Relaxed structures: Fdd2 Y3Ge5(001) on Fm-3m CoSi2(110)

2 cells of Y3Ge5(001) on 5 of CoSi2(110), with [1-10] along [1-11]; the film is strained by +2.9% and −2.6% in the plane and +0.1% along its normal. The learned potential PET-MAD placed the film on the substrate, for up to three pairs of terminations. DFT then relaxed up to 6 Å on each side of the interface, with the rest of the substrate held and the rest of the film rigid, and the same atoms of each slab alone.

The interface (35 Co, 40 Ge, 70 Si and 24 Y atoms), relaxed in r2SCAN+rVV10:
169
Lattice="-7.5065 5.3079 0 -3.7533 -10.6159 0 0 0 40.32" pbc="T T F"
Co -7.511 -5.305 7.423
Co -3.758 -5.305 7.423
Co -7.511 0.003 7.423
Co -3.758 0.003 7.423
Co -0.004 0.003 7.423
Si -9.386 -6.584 7.487
Si -5.633 -6.584 7.487
Si -9.386 -4.029 7.492
Si -5.633 -4.029 7.492
Si -1.879 -4.029 7.492
Si -9.386 -1.276 7.487
Si -5.633 -1.276 7.487
Si -1.88 -1.276 7.487
Si -5.633 1.279 7.492
Si -1.879 1.279 7.492
Si -3.753 -9.294 9.266
Co -5.631 -7.959 9.293
Si -7.507 -6.623 9.266
Si -3.753 -6.623 9.266
Si -7.506 -3.986 9.266
Si -3.753 -3.986 9.266
Co -9.384 -2.651 9.293
Co -5.631 -2.651 9.293
Co -1.877 -2.651 9.293
Si -7.507 -1.315 9.266
Si -3.753 -1.315 9.266
Si -7.506 1.322 9.266
Si -3.753 1.322 9.266
Co -5.631 2.656 9.293
Si -7.507 3.993 9.266
Co -7.508 -5.307 11.134
Co -3.755 -5.307 11.134
Co -7.508 0.001 11.134
Co -3.755 0.001 11.134
Co -0.002 0.001 11.134
Si -9.383 -6.629 11.168
Si -5.63 -6.629 11.168
Si -9.384 -3.981 11.167
Si -5.63 -3.981 11.167
Si -1.877 -3.981 11.167
Si -9.383 -1.321 11.168
Si -5.63 -1.321 11.168
Si -1.877 -1.321 11.168
Si -5.63 1.327 11.167
Si -1.877 1.327 11.167
Si -3.753 -9.289 13.017
Co -5.63 -7.962 13.017
Si -7.507 -6.635 13.017
Si -3.753 -6.635 13.017
Si -7.507 -3.981 13.017
Si -3.753 -3.981 13.017
Co -9.383 -2.654 13.017
Co -5.63 -2.654 13.017
Co -1.877 -2.654 13.017
Si -7.507 -1.327 13.017
Si -3.753 -1.327 13.017
Si -7.507 1.327 13.017
Si -3.753 1.327 13.017
Co -5.63 2.654 13.017
Si -7.507 3.981 13.017
Si -5.623 -9.278 14.901
Si -9.375 -6.627 14.881
Si -5.625 -6.642 14.896
Co -7.492 -5.305 14.899
Co -3.753 -5.309 14.925
Si -9.379 -3.98 14.899
Si -5.626 -3.963 14.911
Si -1.881 -3.976 14.895
Si -9.386 -1.345 14.912
Si -5.632 -1.329 14.899
Si -1.884 -1.339 14.902
Co -7.519 -0.003 14.9
Co -3.752 0.012 14.89
Si -5.637 1.32 14.881
Co -7.508 5.296 14.889
Co -5.63 2.655 16.73
Si -7.521 3.967 16.748
Si -3.721 -9.348 16.754
Co -5.587 -7.949 16.797
Si -7.517 -6.601 16.792
Si -3.737 -6.592 16.816
Si -7.533 -4.001 16.762
Si -3.769 -4.03 16.817
Co -9.394 -2.674 16.816
Co -1.92 -2.671 16.797
Co -5.617 -2.636 16.816
Si -7.477 -1.309 16.762
Si -3.784 -1.27 16.754
Si -7.495 1.292 16.792
Si -3.74 1.338 16.753
Si -5.488 -9.361 18.538
Si -2.021 -1.261 18.54
Si -5.68 -6.607 18.555
Si -5.72 -4.008 18.556
Si -1.826 -4.013 18.557
Si -9.289 -1.302 18.554
Si -5.636 1.397 18.629
Si -5.62 3.909 18.638
Co -7.523 -5.256 18.724
Si -9.497 -4.021 18.691
Si -5.515 -1.295 18.689
Co -7.485 -0.053 18.726
Co -3.751 0.112 18.669
Co -7.511 5.187 18.663
Co -3.75 -5.316 18.869
Ge -3.201 -7.178 20.347
Ge -3.192 1.873 20.287
Ge -8.061 3.42 20.279
Ge -4.294 -3.469 20.353
Ge -8.515 -5.318 20.861
Ge -6.483 -0.043 20.861
Y -7.505 -2.678 21.089
Y -5.687 -6.225 21.439
Y -1.806 -4.428 21.436
Y -3.794 -9.685 21.523
Y -3.699 -0.962 21.522
Y -5.63 2.63 21.571
Ge -2.61 -7.056 22.735
Ge -4.888 -3.597 22.737
Ge -0.964 -1.761 22.721
Ge -2.774 1.716 22.725
Ge -7.186 -4.691 23.427
Ge -7.813 -0.661 23.422
Ge -9.965 -5.996 23.636
Ge -5.035 0.649 23.639
Ge -4.657 -7.948 24.05
Ge -2.837 -2.706 24.048
Y -3.746 -5.327 24.935
Y -7.557 -7.15 24.998
Y -9.328 -3.485 25.013
Y -5.674 -1.864 25.015
Y -1.869 -0.02 24.986
Y -7.447 1.799 24.996
Ge -6.492 -4.475 26.074
Ge -8.51 -0.876 26.071
Ge -4.615 0.833 26.074
Ge -6.634 4.432 26.071
Ge -3.959 -9.33 27.037
Ge -5.41 -6.638 27.033
Ge -2.082 -4.022 27.037
Ge -3.533 -1.33 27.033
Ge -7.501 -2.674 27.546
Ge -5.624 2.634 27.546
Y -8.442 -5.328 28.348
Y -6.565 -0.02 28.348
Y -2.792 -7.06 28.424
Y -4.7 -3.602 28.421
Y -0.915 -1.752 28.424
Y -2.823 1.706 28.421
Ge -3.711 -9.839 29.524
Ge -5.662 -6.132 29.518
Ge -1.834 -4.531 29.524
Ge -3.785 -0.824 29.518
Ge -7.692 -7.204 30.58
Ge -9.186 -3.459 30.585
Ge -5.815 -1.896 30.58
Ge -7.31 1.849 30.585
Ge -3.749 -5.33 31.041
Ge -1.873 -0.022 31.041
Y -4.684 -7.985 31.791
Y -2.807 -2.677 31.791
Y -6.671 -4.465 31.954
Y -8.328 -0.893 31.959
Y -4.794 0.843 31.954
Y -6.452 4.415 31.959
Ge -7.354 -7.172 33.005
Ge -9.518 -3.494 33.009
Ge -5.477 -1.864 33.005
Ge -7.641 1.814 33.009

The strained slab of Fdd2 Y3Ge5(001) alone (40 Ge and 24 Y atoms), relaxed in r2SCAN+rVV10:
64
Lattice="-7.5065 5.3079 0 -3.7533 -10.6159 0 0 0 25.92" pbc="T T F"
Ge -2.667 -7.17 6.53
Ge -4.826 -3.502 6.529
Ge -0.79 -1.862 6.53
Ge -2.949 1.806 6.529
Y -3.884 -9.726 7.694
Y -5.485 -6.254 7.694
Y -2.007 -4.418 7.694
Y -3.608 -0.946 7.694
Y -7.499 -2.682 7.753
Y -5.623 2.626 7.753
Ge -8.436 -5.336 8.372
Ge -6.56 -0.028 8.372
Ge -2.858 -7.116 8.942
Ge -4.635 -3.558 8.941
Ge -0.981 -1.808 8.942
Ge -2.758 1.75 8.941
Ge -6.657 -4.544 10.009
Ge -8.342 -0.818 10.008
Ge -4.78 0.764 10.009
Ge -6.466 4.49 10.008
Ge -4.686 -7.989 10.389
Ge -2.81 -2.681 10.389
Y -7.58 -7.112 11.297
Y -3.747 -5.335 11.274
Y -9.298 -3.559 11.296
Y -5.703 -1.804 11.297
Y -1.87 -0.027 11.274
Y -7.422 1.749 11.296
Ge -6.492 -4.481 12.446
Ge -8.51 -0.882 12.443
Ge -4.615 0.827 12.446
Ge -6.634 4.426 12.443
Ge -3.959 -9.336 13.409
Ge -5.41 -6.644 13.405
Ge -2.082 -4.028 13.409
Ge -3.533 -1.336 13.405
Ge -7.501 -2.68 13.918
Ge -5.624 2.628 13.918
Y -8.442 -5.334 14.72
Y -6.565 -0.026 14.72
Y -2.792 -7.066 14.796
Y -4.7 -3.608 14.793
Y -0.916 -1.758 14.796
Y -2.823 1.7 14.793
Ge -3.711 -9.845 15.896
Ge -5.662 -6.138 15.89
Ge -1.834 -4.537 15.896
Ge -3.785 -0.83 15.89
Ge -7.692 -7.21 16.951
Ge -9.186 -3.465 16.956
Ge -5.815 -1.902 16.951
Ge -7.31 1.843 16.956
Ge -3.749 -5.335 17.413
Ge -1.873 -0.027 17.413
Y -4.684 -7.991 18.163
Y -2.807 -2.683 18.163
Y -6.671 -4.471 18.325
Y -8.328 -0.899 18.331
Y -4.794 0.837 18.325
Y -6.452 4.409 18.331
Ge -7.354 -7.178 19.377
Ge -9.518 -3.5 19.381
Ge -5.477 -1.87 19.377
Ge -7.641 1.808 19.381
